Relaxed crystal structures

CeHf7O16 (P1), relaxed in HSE06:
{"group": "P1", "cell": {"a": 7.173, "b": 7.256, "c": 7.318, "alpha": 60.39, "beta": 60.82, "gamma": 89.7}, "sites": [["Ce", "1a", 0.0022, 0.0014, -0.0011], ["Hf", "1a", 0.0257, 0.5418, 0.9482], ["Hf", "1a", 0.0458, 0.0252, 0.4465], ["Hf", "1a", 0.4937, 0.0036, 0.511], ["Hf", "1a", 0.5087, 0.4928, 0.0097], ["Hf", "1a", 0.5221, 0.0405, 0.9454], ["Hf", "1a", 0.5368, 0.5187, 0.4489], ["Hf", "1a", 0.9917, 0.5141, 0.5098], ["O", "1a", 0.0048, 0.3379, 0.8342], ["O", "1a", 0.1238, 0.8925, 0.7377], ["O", "1a", 0.1725, 0.8762, 0.2204], ["O", "1a", 0.1774, 0.3585, 0.1181], ["O", "1a", 0.3091, 0.4858, 0.3513], ["O", "1a", 0.3711, 0.675, 0.6194], ["O", "1a", 0.4009, 0.1695, 0.6975], ["O", "1a", 0.4048, 0.1159, 0.2452], ["O", "1a", 0.4931, 0.8124, 0.8496], ["O", "1a", 0.6164, 0.3962, 0.7498], ["O", "1a", 0.6582, 0.8468, 0.1298], ["O", "1a", 0.6722, 0.3892, 0.2014], ["O", "1a", 0.8161, 0.0097, 0.3478], ["O", "1a", 0.8734, 0.1701, 0.6354], ["O", "1a", 0.8782, 0.6752, 0.7076], ["O", "1a", 0.8959, 0.6046, 0.2541]]}

Sr5Bi2O2 (C2/m), relaxed in HSE06:
{"group": "C2/m", "cell": {"a": 13.702, "b": 5.256, "c": 7.791, "beta": 105.65}, "sites": [["Sr", "2c", 0, 0, 0.5], ["Sr", "4i", 0.1491, 0, 0.085], ["Sr", "4i", 0.3316, 0, 0.5812], ["Bi", "4i", 0.4075, 0, 0.1936], ["O", "4i", 0.1613, 0, 0.3959]]}

Sc2SiTe (R-3m), relaxed in HSE06:
{"group": "R-3m", "cell": {"a": 3.986, "c": 20.072}, "sites": [["Sc", "6c", 0, 0, 0.2616], ["Si", "3a", 0, 0, 0], ["Te", "3b", 0, 0, 0.5]]}
